Relaxed surfaces of PrRh2P2 (P4/nmm)

Miller indices refer to the conventional cell with roughly a = 4.2 Å, c = 9.6 Å. A slab's termination, or an adsorbate's site, needn't be the most stable one. Unless it was free, the lattice is the bulk crystal's, which may come from another functional.

A (100) slab (8 P, 4 Pr and 8 Rh atoms), relaxed in RPBE:
20
Lattice="4.2094 0 0 0 9.6852 0 0 0 21.874" pbc="T T F"
P 3.157 4.956 7.551
Rh 1.052 3.851 7.719
P 1.052 1.067 7.829
Pr 1.052 7.187 7.852
Rh 3.157 0.061 8.117
Pr 3.157 2.584 9.786
P 1.052 4.844 9.798
Rh 3.157 5.905 9.875
P 3.157 8.332 9.971
Rh 1.052 9.655 9.968
Rh 3.157 0.03 11.906
P 1.052 1.353 11.903
Rh 1.052 3.78 11.999
P 3.157 4.842 12.076
Pr 1.052 7.101 12.088
Rh 1.052 9.624 13.757
Pr 3.157 2.498 14.023
P 3.157 8.618 14.045
Rh 3.157 5.835 14.155
P 1.052 4.729 14.323

A (100) slab with H added as an adsorbate (1 H, 16 P, 8 Pr and 16 Rh atoms), relaxed in RPBE with the first 20 atoms held:
41
Lattice="8.4187 0 0 0 9.6852 0 0 0 21.874" pbc="T T F"
P 3.157 4.956 6.301
P 7.366 4.956 6.301
Rh 1.052 3.851 6.469
Rh 5.262 3.851 6.469
P 1.052 1.067 6.579
P 5.262 1.067 6.579
Pr 1.052 7.187 6.602
Pr 5.262 7.187 6.602
Rh 3.157 0.061 6.867
Rh 7.366 0.061 6.867
Pr 3.157 2.584 8.536
Pr 7.366 2.584 8.536
P 1.052 4.844 8.548
P 5.262 4.844 8.548
Rh 3.157 5.905 8.625
Rh 7.366 5.905 8.625
P 3.157 8.332 8.721
P 7.366 8.332 8.721
Rh 1.052 9.655 8.718
Rh 5.262 9.655 8.718
Rh 3.146 0.012 10.655
Rh 7.377 0.012 10.655
P 5.262 1.318 10.707
P 1.052 1.378 10.658
Rh 5.262 3.766 10.749
Rh 1.052 3.824 10.77
P 3.172 4.855 10.835
P 7.351 4.855 10.835
Pr 5.262 7.099 10.76
Pr 1.052 7.123 10.86
Rh 5.262 9.503 12.514
Rh 1.052 0.066 12.585
P 3.105 8.535 12.724
P 7.418 8.535 12.724
Pr 3.115 2.503 12.809
Pr 7.409 2.503 12.809
Rh 3.244 5.896 12.912
Rh 7.279 5.896 12.912
P 1.052 4.87 13.017
P 5.262 4.623 13.112
H 1.052 1.31 13.796

A (100) slab with H added as an adsorbate (1 H, 16 P, 8 Pr and 16 Rh atoms), relaxed in RPBE with the first 20 atoms held:
41
Lattice="8.4187 0 0 0 9.6852 0 0 0 21.874" pbc="T T F"
P 3.157 4.956 6.301
P 7.366 4.956 6.301
Rh 1.052 3.851 6.469
Rh 5.262 3.851 6.469
P 1.052 1.067 6.579
P 5.262 1.067 6.579
Pr 1.052 7.187 6.602
Pr 5.262 7.187 6.602
Rh 3.157 0.061 6.867
Rh 7.366 0.061 6.867
Pr 3.157 2.584 8.536
Pr 7.366 2.584 8.536
P 1.052 4.844 8.548
P 5.262 4.844 8.548
Rh 3.157 5.905 8.625
Rh 7.366 5.905 8.625
P 3.157 8.332 8.721
P 7.366 8.332 8.721
Rh 1.052 9.655 8.718
Rh 5.262 9.655 8.718
P 1.027 1.368 10.635
P 5.287 1.368 10.635
Rh 3.157 0.047 10.658
Rh 1.031 3.782 10.745
Rh 5.283 3.782 10.745
Rh 7.366 9.683 10.655
P 3.157 4.787 10.772
P 7.366 4.892 10.843
Pr 1.086 7.091 10.858
Pr 5.228 7.091 10.858
Rh 0.996 9.661 12.497
Rh 5.318 9.661 12.497
Pr 3.157 2.473 12.753
Pr 7.366 2.546 12.793
H 3.157 7.387 12.827
P 7.366 8.506 12.768
Rh 3.157 5.555 12.928
Rh 7.366 5.979 12.917
P 3.157 9.026 12.965
P 0.971 4.722 13.093
P 5.343 4.722 13.093

A (100) slab with CH3 added as an adsorbate (1 C, 3 H, 16 P, 8 Pr and 16 Rh atoms), relaxed in RPBE with the first 20 atoms held:
44
Lattice="8.4187 0 0 0 9.6852 0 0 0 21.874" pbc="T T F"
P 3.157 4.956 6.301
P 7.366 4.956 6.301
Rh 1.052 3.851 6.469
Rh 5.262 3.851 6.469
P 1.052 1.067 6.579
P 5.262 1.067 6.579
Pr 1.052 7.187 6.602
Pr 5.262 7.187 6.602
Rh 3.157 0.061 6.867
Rh 7.366 0.061 6.867
Pr 3.157 2.584 8.536
Pr 7.366 2.584 8.536
P 1.052 4.844 8.548
P 5.262 4.844 8.548
Rh 3.157 5.905 8.625
Rh 7.366 5.905 8.625
P 3.157 8.332 8.721
P 7.366 8.332 8.721
Rh 1.052 9.655 8.718
Rh 5.262 9.655 8.718
Rh 3.126 0.007 10.655
Rh 7.398 0.007 10.656
P 5.262 1.346 10.677
P 1.053 1.382 10.669
Rh 1.053 3.816 10.764
Rh 5.262 3.782 10.752
P 3.164 4.856 10.836
P 7.36 4.856 10.836
Pr 1.052 7.116 10.841
Pr 5.262 7.098 10.779
Rh 5.261 9.57 12.492
Rh 1.051 0.077 12.618
P 3.147 8.552 12.719
P 7.376 8.557 12.722
Pr 3.122 2.506 12.808
Pr 7.401 2.505 12.808
Rh 3.191 5.91 12.905
Rh 7.333 5.907 12.905
P 1.053 4.815 13.043
P 5.261 4.705 13.069
C 1.07 0.961 14.628
H 1.968 1.515 14.987
H 0.214 1.581 14.982
H 1.038 0.065 15.267
